Relaxed structures: amorphous SiO2/HfO2 with an oxide layer of 75% Ra and 25% Nd

Each slab has the added oxide between SiO2 below and HfO2 above. Learned potentials melted, quenched and relaxed it. DFT then relaxed only its middle, for up to 12 steps.

A slab (Hf24Nd2O105Ra6Si24), relaxed in r2SCAN:
161
Lattice="10.5 0 0 0 10.5 0 0 0 30" pbc="T T F"
O 0.076 7.246 5.145
O 2.615 6.814 5.321
O 3.907 4.44 5.725
O 7.717 6.801 5.674
O 5.443 2.107 5.811
O 1.752 9.341 5.787
O 6.523 4.466 5.862
Si 1.427 7.761 5.896
O 3.986 0.092 5.971
O 5.176 6.732 5.963
Si 9.23 7.217 6.074
Si 3.738 6.014 6.153
O 6.92 10.473 6.157
Si 5.208 3.607 6.288
O 9.103 8.836 6.26
Si 6.545 5.991 6.43
Si 5.449 0.635 6.491
Si 2.524 10.424 6.718
O 1.488 1.186 6.944
Si 8.323 10.082 6.928
O 9.348 0.839 7.13
O 9.539 5.99 7.118
O 10.342 3.313 7.158
O 1.266 7.563 7.513
Si 0.108 1.765 7.639
O 3.376 6.123 7.738
O 5.057 3.62 7.905
Si 10.142 4.735 7.939
O 5.37 0.556 8.11
O 6.45 5.825 8.081
O 2.964 9.984 8.237
O 7.96 9.428 8.354
O 1.083 5.178 8.549
Si 2.001 6.512 8.509
Si 5.653 4.68 8.968
Si 4.172 0.146 9.116
O 0.29 1.625 9.236
O 9.461 4.468 9.396
O 3.49 1.446 9.817
O 6.955 4.184 9.849
Si 8.06 9.79 9.91
O 8.495 0.822 10.148
O 2.08 6.971 10.082
O 4.573 4.78 10.172
O 4.663 9.613 10.211
O 9.021 8.592 10.512
Si 9.991 1.336 10.627
Si 9.989 4.319 10.928
O 7.079 6.658 10.884
O 6.877 9.323 10.967
Si 7.334 5.088 11.152
Si 3.27 1.625 11.421
O 9.904 2.773 11.382
O 0.827 5.085 11.44
Si 1.351 6.672 11.546
Si 7.769 8.003 11.456
O 0.018 0.244 11.645
Si 4.875 4.058 11.634
O 4.655 2.488 11.809
O 8.789 4.959 11.817
O 4.359 7.773 11.841
Si 4.582 9.428 11.844
O 3.316 0.081 12.036
O 0.244 7.659 12.016
O 2.083 2.439 12.051
O 6.316 4.484 12.243
O 3.866 4.944 12.53
Si 3.958 6.587 12.846
O 2.334 6.684 12.896
Hf 9.981 9.316 12.94
O 8.183 8.035 12.975
O 5.256 9.719 13.261
Nd 2.073 3.937 13.872
O 4.995 6.56 14.088
O 0.933 9.589 14.184
O 8.914 10.276 14.399
Nd 2.999 0.042 14.514
Ra 8.475 3.174 14.72
O 2.796 2.205 15.04
O 5.989 4.026 14.964
O 0.386 4.807 15.296
Si 5.125 5.308 15.251
Ra 6.692 8.634 15.254
O 3.529 4.983 15.537
O 9.798 7.995 15.835
Hf 10.224 9.981 15.979
O 4.312 9.836 16.242
O 9.772 1.51 16.377
O 2.25 7.501 16.384
Hf 0.4 6.468 16.459
O 5.547 6.156 16.574
O 1.606 10.401 16.552
Ra 5.146 2.131 17.157
Ra 1.531 2.742 17.346
O 7.733 3.01 17.304
Hf 3.506 6.16 17.36
Hf 2.903 9.248 17.596
O 1.628 5.626 18.036
O 9.688 6.152 18.01
O 9.493 9.964 18.025
Hf 8.736 1.487 18.134
O 4.081 7.729 18.406
O 3.952 4.481 18.466
O 6.931 0.665 18.638
O 3.313 0.433 18.683
O 1.35 8.446 18.941
Ra 7.475 5.018 18.963
O 10.481 1.632 19.215
Hf 0.461 6.341 19.664
Hf 10.43 9.555 19.835
O 8.275 2.583 20.149
O 4.767 2.512 20.215
O 9.958 4.62 20.29
O 9.739 7.815 20.3
Hf 3.601 4.245 20.39
Hf 3.317 1.07 20.528
O 2.01 2.757 20.523
Hf 6.93 1.12 20.562
Ra 5.085 7.897 20.742
Hf 10.389 2.767 20.809
O 1.976 5.476 20.889
O 8.603 0.035 20.972
O 5.161 5.264 21.038
O 1.607 10.472 21.018
O 5.154 0.065 21.057
O 3.46 1.427 22.68
O 6.966 1.422 22.678
O 10.47 1.427 22.68
O 3.456 6.675 22.663
O 6.966 6.669 22.659
O 10.473 6.674 22.661
O 3.468 4.146 22.873
O 6.968 4.14 22.864
O 10.468 4.145 22.873
O 3.466 9.399 22.863
O 6.968 9.395 22.857
O 10.471 9.399 22.863
Hf 5.219 5.257 23.147
Hf 8.718 5.256 23.147
Hf 1.718 0.018 23.161
Hf 5.218 0.013 23.155
Hf 8.72 0.012 23.156
Hf 1.718 5.262 23.152
Hf 3.466 7.924 24.248
Hf 6.968 7.921 24.243
Hf 10.47 7.922 24.248
Hf 3.468 2.676 24.267
Hf 6.968 2.673 24.264
Hf 10.468 2.675 24.267
O 1.717 1.38 24.643
O 5.218 1.377 24.633
O 8.718 1.375 24.636
O 1.716 6.63 24.626
O 5.216 6.628 24.613
O 8.719 6.625 24.615
O 1.718 3.824 24.686
O 5.221 3.822 24.686
O 8.714 3.82 24.685
O 1.718 9.072 24.68
O 5.22 9.068 24.675
O 8.717 9.065 24.673

A slab (Hf24Nd2O105Ra6Si24), relaxed in r2SCAN:
161
Lattice="10.5 0 0 0 10.5 0 0 0 30" pbc="T T F"
O 3.533 9.895 5.224
O 1.272 0.677 5.313
O 3.287 2.171 5.28
O 3.229 7.18 5.573
O 9.991 2.781 5.667
Si 2.821 0.724 5.827
O 2.45 4.68 5.79
O 9.232 0.253 6.016
O 5.011 3.895 5.967
Si 0.002 1.269 6.074
O 7.404 2.807 6.123
Si 3.462 3.5 6.186
Si 3.416 8.642 6.254
Si 2.376 6.126 6.485
Si 8.826 3.444 6.595
O 0.836 6.633 6.647
O 8.62 5.064 6.693
Si 6.089 3.212 6.971
O 1.993 8.897 7.05
O 7.237 9.408 7.141
O 4.726 8.61 7.188
Si 8.752 9.887 7.315
O 3.221 0.674 7.433
O 6.768 6.92 7.387
O 9.786 8.64 7.488
O 0.48 1.343 7.633
Si 0.744 7.982 7.577
O 5.498 1.942 7.793
O 3.233 3.182 7.786
Si 7.53 5.58 7.809
Si 6.188 8.374 7.805
O 6.457 4.384 8.022
O 3.021 6.167 8
O 9.069 2.975 8.136
Si 3.953 1.817 8.335
O 8.807 0.345 8.635
Si 9.789 1.639 8.694
O 1.036 7.587 9.096
O 8.318 5.78 9.216
Si 2.453 6.856 9.408
O 6.071 8.545 9.409
O 3.487 8.037 9.82
O 4.012 1.464 9.876
O 10.361 1.712 10.206
Si 4.885 8.432 10.506
O 2.079 5.888 10.639
Si 8.481 5.186 10.705
O 8.002 3.631 10.795
O 6.577 1.399 10.894
Si 5.019 0.981 11.043
O 9.996 5.312 11.245
O 4.788 9.893 11.257
O 5.166 7.262 11.559
Si 7.561 2.404 11.743
O 7.475 5.991 11.688
Si 10.353 1.136 11.761
Si 0.88 6.045 11.782
O 10.221 10.025 11.815
O 5.129 4.621 11.922
O 0.59 7.618 12.047
O 8.887 1.726 12.349
O 4.461 1.84 12.326
Si 5.959 6.024 12.261
O 1.007 1.673 12.72
Si 5.093 3.301 12.881
O 6.686 2.911 13.042
Si 0.058 8.882 12.959
O 1.376 5.359 13.118
O 5.951 6.321 13.811
O 9.299 8.532 13.905
O 1.307 9.378 13.901
Nd 2.969 0.502 14.068
O 4.157 3.533 14.139
Ra 10.258 3.696 14.209
Ra 3.214 6.918 14.329
O 4.253 9.42 14.676
Nd 7.494 7.494 15.094
O 8.764 5.783 15.618
Hf 4.022 3.453 16.128
O 3.479 1.516 16.194
O 9.058 3.006 16.516
Ra 0.085 9.142 16.488
O 5.829 3.693 16.572
O 3.451 5.202 16.664
O 5.96 6.686 16.655
O 2.095 7.499 16.737
O 1.036 2.284 17.052
O 7.832 8.835 17.149
O 0.56 5.082 17.179
Ra 4.303 8.829 17.297
Ra 6.897 1.209 17.41
Hf 9.123 5.009 17.352
Si 10.016 2.227 17.607
O 9.483 0.759 17.93
Hf 5.599 5.325 17.895
Hf 2.019 6.091 18.043
O 1.964 10.202 17.98
Hf 2.619 1.476 18.136
O 7.421 4.407 18.413
O 3.935 3.31 18.541
O 9.128 6.639 18.696
O 4.392 0.495 18.811
O 3.962 6.365 18.845
O 9.645 3.267 18.9
Hf 7.843 8.327 19.065
O 6.356 7.111 19.362
O 1.193 7.47 19.415
O 6.828 9.922 19.683
O 1.516 2.013 19.838
O 0.986 5.001 20.076
O 6.217 2.15 20.227
Hf 7.699 3.567 20.251
O 5.988 4.801 20.412
Hf 10.229 6.606 20.419
Ra 1.037 9.923 20.426
Hf 5.207 0.129 20.542
Hf 4.485 3.378 20.475
Hf 0.262 3.26 20.637
Hf 4.835 6.74 20.606
O 9.131 8.366 20.782
O 4.18 8.705 20.937
O 9.012 2.104 21.071
O 8.994 4.971 21.082
O 3.807 1.593 21.159
O 3.635 5.139 21.152
O 5.065 3.395 22.714
O 10.317 3.39 22.73
O 5.066 6.897 22.71
O 10.317 6.892 22.73
O 5.064 10.398 22.713
O 10.315 10.388 22.727
O 2.539 3.395 22.912
O 7.791 3.398 22.918
O 2.536 6.895 22.907
O 7.793 6.9 22.919
O 2.537 10.392 22.908
O 7.789 10.401 22.92
Hf 3.656 1.645 23.195
Hf 8.907 1.648 23.214
Hf 3.655 5.147 23.194
Hf 8.908 5.148 23.214
Hf 3.655 8.645 23.192
Hf 8.907 8.651 23.213
Hf 1.076 3.392 24.309
Hf 6.317 3.399 24.301
Hf 1.075 6.893 24.309
Hf 6.317 6.9 24.299
Hf 1.075 10.391 24.307
Hf 6.316 10.4 24.302
O 2.226 1.641 24.726
O 10.284 1.642 24.683
O 5.026 1.651 24.67
O 7.467 1.651 24.736
O 2.223 5.146 24.726
O 7.465 5.15 24.731
O 10.28 5.14 24.687
O 5.024 5.152 24.668
O 2.224 8.64 24.727
O 5.024 8.649 24.666
O 10.28 8.648 24.686
O 7.464 8.651 24.732

A slab (Hf24Nd2O105Ra6Si24), relaxed in r2SCAN:
161
Lattice="10.5 0 0 0 10.5 0 0 0 30" pbc="T T F"
O 6.418 1.572 5.331
O 4.098 6.416 5.332
O 6.151 4.342 5.357
O 1.29 6.825 5.377
O 8.534 3.008 5.504
O 9.166 7.465 5.477
O 7.341 9.453 5.638
O 0.769 2.7 5.903
Si 6.956 3.012 5.901
O 6.619 6.899 5.909
O 4.811 10.078 5.896
O 10.021 4.987 5.966
Si 5.498 5.743 5.965
Si 6.309 0.128 6.091
Si 10.364 6.546 6.107
Si 2.75 7.057 6.071
Si 7.791 7.989 6.191
Si 9.867 3.431 6.312
O 2.774 8.665 6.302
O 2.642 0.963 6.361
Si 3.431 10.082 6.725
Si 2.055 2.389 6.859
O 3.116 3.634 6.88
O 6.863 2.955 7.534
O 5.06 5.32 7.471
O 2.64 6.227 7.465
O 6.517 0.387 7.676
O 10.346 6.828 7.718
Si 3.524 4.917 7.824
O 8.091 8.083 7.799
O 9.66 3.035 7.886
O 3.594 10.123 8.332
O 1.585 2.335 8.418
Si 6.589 1.735 8.561
Si 9.029 7.041 8.638
O 8.13 5.674 8.812
Si 0.241 2.933 9.099
O 3.203 4.655 9.4
O 7.877 1.6 9.46
O 5.27 1.766 9.456
O 0.589 4.377 9.713
O 5.728 6.324 9.773
Si 3.119 9.668 9.819
O 9.732 7.717 9.964
O 1.568 9.224 9.974
Si 7.103 5.515 10.096
O 4.054 8.38 10.12
O 6.788 8.643 10.158
O 1.671 6.646 10.287
O 10.224 2.022 10.354
Si 1.926 5.056 10.365
O 6.744 4.006 10.508
Si 5.451 7.739 10.479
Si 0.742 7.926 10.604
O 3.565 0.417 10.808
Si 8.757 1.5 10.773
Si 5.018 1.124 10.913
O 8.768 10.419 11.134
Si 7.399 9.593 11.338
O 7.738 6.215 11.444
O 6.111 0.083 11.539
O 5.212 2.365 11.942
O 2.1 4.59 11.898
O 7.994 2.296 11.967
Si 6.636 3.235 11.961
O 5.492 7.463 12.109
O 0.599 8.074 12.208
Si 7.061 7.132 12.606
O 7.701 8.645 12.617
O 2.755 9.482 13.023
O 6.585 4.132 13.234
Si 1.585 8.502 13.488
Ra 2.848 1.498 13.801
Hf 2.29 5.203 13.831
O 2.502 7.149 13.92
O 6.986 6.654 14.088
O 3.928 4.379 14.414
Nd 4.624 8.464 14.493
O 0.712 8.908 14.761
Hf 6.024 4.937 15.003
O 0.961 4.824 15.166
O 4.093 10.416 15.354
Ra 9.19 7.264 15.77
O 7.864 4.955 15.942
O 4.935 6.42 15.929
O 1.612 2.048 16.047
O 6.307 8.705 16.051
O 5.852 3.457 16.37
Nd 10.361 3.199 16.742
Ra 6.221 0.675 16.904
Ra 1.833 10.107 17.043
Ra 3.448 3.967 17.176
Hf 5.758 7.543 17.541
O 8.333 2.333 17.596
Hf 7.363 4.09 17.717
O 7.812 7.51 17.926
O 3.993 8.451 18.099
O 9.216 4.868 18.333
O 5.945 5.545 18.31
O 0.21 1.848 18.609
O 4.705 1.867 18.762
O 9.864 8.947 18.929
O 3.726 5.014 19.503
O 6.098 8.649 19.453
O 7.425 0.74 19.747
Hf 8.019 8.161 19.713
Hf 9.155 1.743 19.817
O 7.089 3.568 19.787
O 2.24 10.039 19.762
O 0.97 5.004 19.896
Hf 4.016 8.845 20.076
Hf 5.801 1.766 20.335
Ra 2.225 2.126 20.297
Hf 5.738 5.221 20.279
Hf 9.449 5.23 20.259
O 2.193 7.663 20.26
O 7.555 6.302 20.36
Hf 0.609 9.005 20.41
Hf 2.515 5.824 20.715
O 9.964 7.19 20.928
O 4.731 0.109 20.968
O 10.132 0.25 20.958
O 9.731 3.36 20.952
O 4.619 6.947 20.982
O 4.894 3.501 21.091
O 3.303 1.814 22.621
O 8.553 1.814 22.624
O 3.303 5.316 22.621
O 8.553 5.315 22.623
O 3.304 8.814 22.621
O 8.553 8.812 22.623
O 0.58 1.811 22.823
O 5.832 1.813 22.819
O 0.581 5.311 22.822
O 5.832 5.312 22.818
O 0.581 8.811 22.82
O 5.831 8.813 22.817
Hf 4.72 0.064 23.105
Hf 9.97 0.059 23.108
Hf 4.72 3.564 23.104
Hf 9.969 3.56 23.109
Hf 4.719 7.063 23.103
Hf 9.968 7.06 23.108
Hf 2.056 1.81 24.208
Hf 7.305 1.812 24.209
Hf 2.056 5.31 24.208
Hf 7.306 5.312 24.209
Hf 2.057 8.809 24.207
Hf 7.304 8.812 24.207
O 0.911 0.059 24.634
O 3.353 0.062 24.578
O 6.16 0.063 24.63
O 8.602 0.061 24.581
O 0.911 3.561 24.636
O 3.351 3.562 24.576
O 6.16 3.564 24.632
O 8.601 3.564 24.582
O 0.912 7.06 24.633
O 3.353 7.063 24.579
O 6.161 7.063 24.63
O 8.602 7.063 24.583

A slab (Hf24Nd2O105Ra6Si24), relaxed in r2SCAN:
161
Lattice="10.5 0 0 0 10.5 0 0 0 30" pbc="T T F"
O 2.559 4.74 5.236
O 4.433 6.752 5.25
O 5.259 4.156 5.306
O 10.474 4.151 5.573
Si 4.066 5.213 5.684
O 2.59 8.597 5.683
O 5.133 9.379 5.746
O 5.955 1.586 5.791
O 7.864 3.404 5.984
O 10.284 9.016 5.961
Si 4.122 8.143 6.089
Si 6.244 3.152 6.17
Si 1.242 4.993 6.188
O 0.971 6.608 6.219
O 7.634 10.082 6.247
Si 6.064 0.06 6.404
Si 1.165 8.214 6.39
Si 9.262 3.897 6.648
Si 8.955 9.348 6.886
O 3.843 5.244 7.283
O 9.126 5.378 7.29
O 8.441 7.936 7.46
O 5.896 3.523 7.716
O 1.379 4.453 7.739
O 4.256 7.725 7.687
O 5.434 0.229 7.904
O 9.848 2.943 7.863
O 1.408 8.662 7.923
O 6.817 6.023 8.064
Si 8.358 6.497 8.14
O 9.446 10.3 8.1
Si 3.867 6.323 8.477
O 7.593 1.669 8.663
Si 0.545 3.571 8.837
Si 6.134 4.733 8.777
Si 6.224 0.857 9.142
O 2.494 6.606 9.215
Si 8.554 0.482 9.281
Si 1.713 8.012 9.394
O 4.843 5.504 9.48
O 8.616 6.494 9.742
O 1.387 2.564 9.763
O 10.46 4.707 9.827
O 7.193 10.185 9.842
O 5.143 1.761 9.889
O 6.955 4.155 10.032
O 0.312 7.528 10.008
Si 10.045 6.158 10.382
O 9.455 0.866 10.56
O 2.495 8.826 10.584
Si 1.735 2.716 11.363
Si 4.77 1.787 11.469
Si 7.044 3.895 11.636
O 3.17 2.065 11.681
O 8.49 3.074 11.742
O 1.883 4.258 11.794
Si 9.389 1.75 11.929
O 5.115 0.347 11.995
O 10.285 5.988 11.99
Si 3.023 8.189 12.026
O 5.685 3.018 12.065
O 2.424 6.663 12.103
O 0.47 2.101 12.205
O 4.593 8.129 12.301
Si 1.316 5.579 12.54
O 7.149 5.123 12.621
O 8.772 0.966 13.204
O 2.316 8.898 13.34
Hf 5.764 9.555 13.394
Ra 4.655 5.297 13.883
O 1.063 5.339 14.072
O 7.31 8.63 14.104
Nd 9.114 4.861 14.168
O 6.312 0.807 14.325
Ra 10.088 9.226 14.428
Si 7.783 1.434 14.559
O 7.712 3.029 14.699
O 4.498 9.248 14.844
Si 2.993 8.659 14.87
O 8.867 6.785 15.216
O 2.941 7.144 15.374
O 8.541 0.712 15.778
O 2.17 9.678 15.803
O 5.786 6.459 16.018
Hf 7.262 7.725 15.994
O 10.066 4.147 16.109
O 3.579 4.668 16.303
Nd 1.303 5.405 16.489
Ra 4.594 0.78 16.727
O 6.664 9.502 16.849
O 10.304 9.697 17.087
Hf 4.196 6.233 17.382
Ra 7.999 3.589 17.501
Hf 8.451 10.142 17.631
O 0.656 7.271 17.746
O 8.366 7.914 17.732
Hf 1.631 9.185 17.73
O 3.285 7.949 18.095
O 8.853 1.369 18.547
O 2.452 0.269 18.67
O 2.628 5.537 18.694
O 5.95 1.071 18.844
O 5.595 6.065 18.802
O 9.142 5.628 19.02
Hf 9.773 7.541 19.119
O 8.91 9.515 19.664
O 1.082 8.723 19.773
O 4.607 3.547 20.026
Hf 2.398 7.03 20.055
Hf 9.261 0.986 20.421
O 9.806 3.035 20.355
Ra 2.016 3.442 20.43
O 7.138 3.693 20.408
Ra 6.129 8.788 20.355
Hf 5.722 1.976 20.482
Hf 5.625 5.171 20.557
Hf 2.378 10.234 20.636
Hf 8.898 4.715 20.729
O 3.504 8.645 20.714
O 0.521 6.288 20.878
O 0.656 0.838 21.138
O 3.95 1.037 21.132
O 7.423 1.018 21.215
O 3.903 6.101 21.165
O 7.388 6.224 21.178
O 2.205 4.877 22.813
O 5.707 4.877 22.813
O 9.208 4.877 22.812
O 2.207 10.126 22.814
O 5.705 10.126 22.814
O 9.208 10.126 22.815
O 2.207 2.151 23.006
O 5.707 2.152 23.009
O 9.204 2.152 23.006
O 2.206 7.403 23.005
O 5.706 7.403 23.008
O 9.206 7.402 23.006
Hf 0.455 1.037 23.296
Hf 3.956 1.036 23.297
Hf 7.455 1.037 23.298
Hf 0.455 6.287 23.295
Hf 3.955 6.288 23.295
Hf 7.455 6.288 23.296
Hf 2.207 3.623 24.396
Hf 5.707 3.623 24.396
Hf 9.206 3.624 24.396
Hf 2.206 8.873 24.397
Hf 5.707 8.873 24.398
Hf 9.207 8.873 24.398
O 0.455 2.476 24.819
O 3.956 2.476 24.822
O 7.455 2.475 24.825
O 0.455 4.917 24.769
O 3.955 4.917 24.769
O 7.458 4.917 24.769
O 0.456 7.725 24.821
O 3.955 7.725 24.821
O 7.457 7.725 24.823
O 0.457 10.167 24.772
O 3.956 10.167 24.773
O 7.456 10.166 24.771

A slab (Hf24Nd2O105Ra6Si24), relaxed in r2SCAN:
161
Lattice="10.5 0 0 0 10.5 0 0 0 30" pbc="T T F"
O 8.712 0.802 5.276
O 3.571 0.845 5.443
O 0.924 1.578 5.39
O 3.072 6.178 5.431
O 9.361 3.34 5.518
O 2.744 3.464 5.532
O 8.337 8.736 5.717
O 6.132 10.405 5.674
O 0.664 5.128 5.839
Si 9.87 1.815 5.855
O 8.807 6.131 5.927
O 4.128 8.732 5.902
Si 2.43 1.911 5.96
Si 7.721 10.218 6.019
Si 2.249 4.91 6.08
Si 4.583 10.281 6.201
Si 9.651 4.77 6.261
Si 3.612 7.319 6.488
Si 8.448 7.494 6.758
O 4.711 6.505 7.366
O 9.931 1.533 7.459
O 7.008 7.413 7.451
O 2.352 7.602 7.497
O 2.51 1.845 7.587
O 7.852 10.403 7.632
O 2.392 4.998 7.705
O 4.439 0.126 7.804
O 9.295 4.494 7.834
O 9.434 7.773 8.035
O 7.606 2.42 8.128
O 6.715 4.896 8.216
Si 6.062 6.389 8.226
Si 8.604 1.15 8.313
Si 2.115 6.365 8.536
Si 3.667 1.329 8.605
Si 7.96 3.932 8.586
O 4.771 2.489 8.981
Si 10.402 8.133 9.274
O 0.986 9.371 9.287
O 0.753 6.723 9.362
O 3.267 6.4 9.671
O 8.871 0.608 9.823
O 5.963 6.831 9.757
O 2.981 0.544 9.869
O 8.363 4.018 10.153
Si 4.568 3.169 10.492
Si 1.937 9.954 10.512
O 9.478 8.542 10.561
O 3.037 3.678 10.693
O 5.486 4.468 10.812
Si 8.456 9.846 10.806
O 0.447 3.969 10.936
O 6.97 9.335 10.891
Si 5.719 6.023 11.11
Si 3.053 6.99 11.149
O 2.59 8.533 11.17
Si 9.391 3.876 11.4
O 5.088 2.03 11.499
Si 1.869 4.289 11.684
O 1.237 0.117 11.786
O 2.018 5.959 11.886
O 4.499 6.804 11.89
O 9.076 2.455 12.091
O 6.921 6.298 12.138
O 8.738 10.333 12.391
O 9.191 5.078 12.466
Si 5.258 1.252 12.906
O 5 10.16 12.976
Si 8.513 1.327 13.121
O 1.972 3.62 13.104
Nd 6.663 8.582 13.062
O 6.876 1.46 13.33
Si 7.963 5.726 13.339
Nd 1.434 1.474 13.602
Ra 0.557 8.021 13.655
O 3.989 1.679 13.843
O 8.471 7.158 13.936
O 7.213 4.788 14.344
O 9.545 1.319 14.351
O 5.221 8.401 14.872
O 2.092 10.145 14.905
Hf 4.136 10.104 15.049
Ra 4.525 4.112 15.152
O 5.303 0.91 15.921
O 3.341 6.474 16.023
O 1.487 3.885 16.082
O 0.754 7.484 16.213
Ra 8.421 6.103 16.792
Hf 4.958 7.485 16.827
O 3.702 9.247 16.905
Ra 10.033 2.055 16.956
Hf 1.791 5.535 17.029
O 5.794 5.599 16.971
Hf 1.725 8.878 17.231
O 6.814 8.32 17.258
O 7.615 2.199 17.641
Hf 5.884 1.451 17.691
O 0.527 10.259 17.899
O 4.897 3.027 18.205
O 0.16 5.53 18.238
O 3.062 4.966 18.427
Hf 5.121 4.973 18.804
O 4.641 7.081 18.782
O 1.885 7.798 18.877
Hf 7.337 9.06 19.053
O 5.7 10.497 19.102
O 8.692 7.353 19.191
O 8.727 10.423 19.272
O 6.966 4.994 19.683
O 2.215 0.383 19.845
Hf 0.209 6.753 19.861
Hf 0.147 10.412 20.018
Ra 2.108 3.272 20.38
Hf 3.389 6.926 20.441
Hf 4.002 0.048 20.488
Ra 7.541 2.302 20.547
O 1.729 5.897 20.742
O 6.816 8.214 20.694
O 4.541 5.337 20.842
Hf 7.746 6.474 20.761
O 10.243 1.639 20.894
O 10.447 8.645 20.91
O 9.577 5.501 20.978
O 4.702 1.758 21.051
O 4.217 8.676 21.052
O 3.343 3.473 22.654
O 8.597 3.491 22.653
O 3.348 6.962 22.66
O 8.6 6.991 22.652
O 3.342 10.486 22.663
O 8.595 10.48 22.661
O 5.872 3.482 22.841
O 5.873 6.979 22.843
O 0.62 3.484 22.855
O 0.627 6.985 22.852
O 0.621 10.482 22.868
O 5.867 10.483 22.857
Hf 4.751 1.734 23.143
Hf 10.008 1.734 23.146
Hf 4.752 5.229 23.137
Hf 10.007 5.237 23.139
Hf 4.759 8.728 23.141
Hf 10.008 8.732 23.151
Hf 2.091 3.48 24.242
Hf 7.336 3.486 24.234
Hf 2.091 6.976 24.244
Hf 7.341 6.982 24.234
Hf 7.339 10.484 24.242
Hf 2.092 10.48 24.251
O 3.382 1.733 24.62
O 8.627 1.74 24.608
O 3.381 5.22 24.614
O 8.628 5.241 24.604
O 3.383 8.724 24.608
O 8.631 8.733 24.617
O 0.941 1.735 24.676
O 6.189 1.739 24.667
O 0.938 5.235 24.672
O 6.186 5.233 24.663
O 0.943 8.726 24.681
O 6.192 8.73 24.665

A slab (Hf24Nd2O105Ra6Si24), relaxed in r2SCAN:
161
Lattice="10.5 0 0 0 10.5 0 0 0 30" pbc="T T F"
O 4.519 5.859 5.24
O 4.384 8.617 5.341
O 6.736 7.377 5.379
O 4.951 3.143 5.574
O 8.844 5.83 5.717
O 5.227 0.574 5.776
Si 5.155 7.275 5.763
O 8.979 3.137 5.916
O 2.621 10.382 6.028
O 0.638 4.596 6.173
Si 4.517 4.554 6.231
Si 4.161 9.939 6.248
Si 8.043 7.101 6.313
O 8.569 0.456 6.422
Si 9.541 4.578 6.432
O 9.036 8.365 6.375
O 1.422 2.11 6.483
Si 5.426 1.963 6.591
Si 8.461 1.982 6.938
O 3.075 4.313 6.924
Si 1.624 3.633 7.038
Si 1.598 0.597 7.064
O 6.899 2.22 7.157
Si 9.264 9.726 7.212
O 5.689 4.797 7.338
O 0.322 10.137 7.257
O 5.017 7.252 7.389
O 7.51 6.721 7.811
O 4.508 1.939 7.945
O 4.37 9.854 7.887
O 9.303 4.631 8.066
Si 6.006 6.187 8.11
O 9.339 2.092 8.319
O 2.257 0.732 8.543
O 1.1 3.578 8.591
Si 3.866 0.668 8.729
O 8.564 9.489 8.679
Si 10.008 3.449 8.951
O 5.675 6.312 9.643
O 0.022 8.208 9.73
O 2.763 8.018 9.965
Nd 4.889 8.373 10.011
Si 9.23 9.124 10.109
O 4.449 0.345 10.17
O 9.505 3.611 10.465
Si 1.338 7.886 10.656
O 7.974 8.341 10.787
O 1.07 6.294 11.069
O 9.732 10.317 11.085
O 1.662 1.031 11.372
O 8.441 5.83 11.532
Si 9.035 4.339 11.844
Si 0.664 10.468 11.936
O 1.221 8.858 11.982
Si 7.944 7.3 12.054
Ra 3.806 2.085 12.183
Si 1.232 5.371 12.351
O 6.32 7.396 12.41
O 2.704 4.635 12.532
O 10.487 4.408 12.631
O 7.986 3.524 12.748
O 8.849 7.837 13.239
O 0.32 0.252 13.514
O 4.069 6.761 13.553
O 6.07 5.12 13.72
O 1.542 6.268 13.717
Si 5.71 6.706 13.803
Si 3.068 5.552 13.906
Si 7.127 3.91 14.193
O 2.917 0.992 14.329
O 6.204 2.598 14.505
Ra 7.275 0.124 14.62
Si 1.472 0.477 14.759
Nd 0.101 7.924 14.784
O 6.064 7.532 15.091
O 3.224 4.753 15.245
O 8.144 4.535 15.271
O 1.441 9.517 15.539
O 0.754 1.434 15.879
O 9.111 9.167 15.968
O 8.592 1.403 16.512
Ra 4.04 2.452 16.499
Ra 10.457 3.919 16.683
O 0.565 6.846 16.817
Hf 10.088 0.046 16.928
O 5.994 0.437 17.096
Ra 7.695 6.736 17.093
Ra 3.747 6.777 17.127
O 5.668 5.217 18.102
O 3.604 10.236 18.118
Si 5.195 10.036 18.193
Hf 7.562 1.485 18.273
O 2.077 2.839 18.34
O 5.629 8.458 18.335
O 0.711 9.636 18.422
O 8.709 10.369 18.471
O 8.824 3.003 18.596
Hf 0.489 7.458 18.716
O 9.685 5.681 18.9
O 6.016 2.72 19.221
O 2.44 8.002 19.204
O 5.828 0.069 19.623
O 2.638 5.235 19.56
O 9.312 8.09 19.581
Hf 2.298 10.149 19.77
Hf 5.936 4.929 19.959
O 0.248 1.235 20.109
Hf 2.38 3.319 20.129
O 7.18 6.644 20.088
Hf 9.416 10.048 20.314
O 3.428 1.339 20.385
Hf 9.452 2.74 20.441
Hf 5.923 8.271 20.435
O 8.031 1.297 20.5
O 4.728 6.513 20.565
Hf 9.15 6.238 20.66
O 0.678 6.674 20.737
Hf 5.37 1.722 20.753
Hf 2.706 6.832 20.774
O 4.391 3.739 20.977
O 0.595 3.881 21.016
O 7.881 4.313 20.983
O 4.021 9.121 20.965
O 0.801 9.41 21.038
O 7.613 9.22 21.084
O 2.432 2.647 22.643
O 5.924 2.645 22.644
O 9.419 2.644 22.645
O 2.428 7.903 22.618
O 5.922 7.898 22.622
O 9.42 7.899 22.619
O 2.428 5.173 22.828
O 5.924 5.171 22.838
O 9.425 5.17 22.834
O 2.431 10.43 22.816
O 5.933 10.428 22.819
O 9.428 10.428 22.817
Hf 0.677 4.059 23.125
Hf 4.176 4.055 23.13
Hf 7.673 4.057 23.131
Hf 0.679 9.313 23.096
Hf 4.18 9.311 23.098
Hf 7.679 9.31 23.101
Hf 2.431 1.389 24.22
Hf 5.931 1.389 24.223
Hf 9.429 1.389 24.222
Hf 2.428 6.651 24.207
Hf 5.924 6.651 24.214
Hf 9.426 6.651 24.209
O 0.68 0.241 24.634
O 4.182 0.239 24.634
O 7.683 0.24 24.64
O 0.678 2.684 24.595
O 4.178 2.683 24.605
O 7.673 2.685 24.606
O 0.678 5.503 24.643
O 7.676 5.504 24.649
O 0.675 7.943 24.568
O 4.173 7.943 24.575
O 7.673 7.943 24.577
O 4.173 5.501 24.65
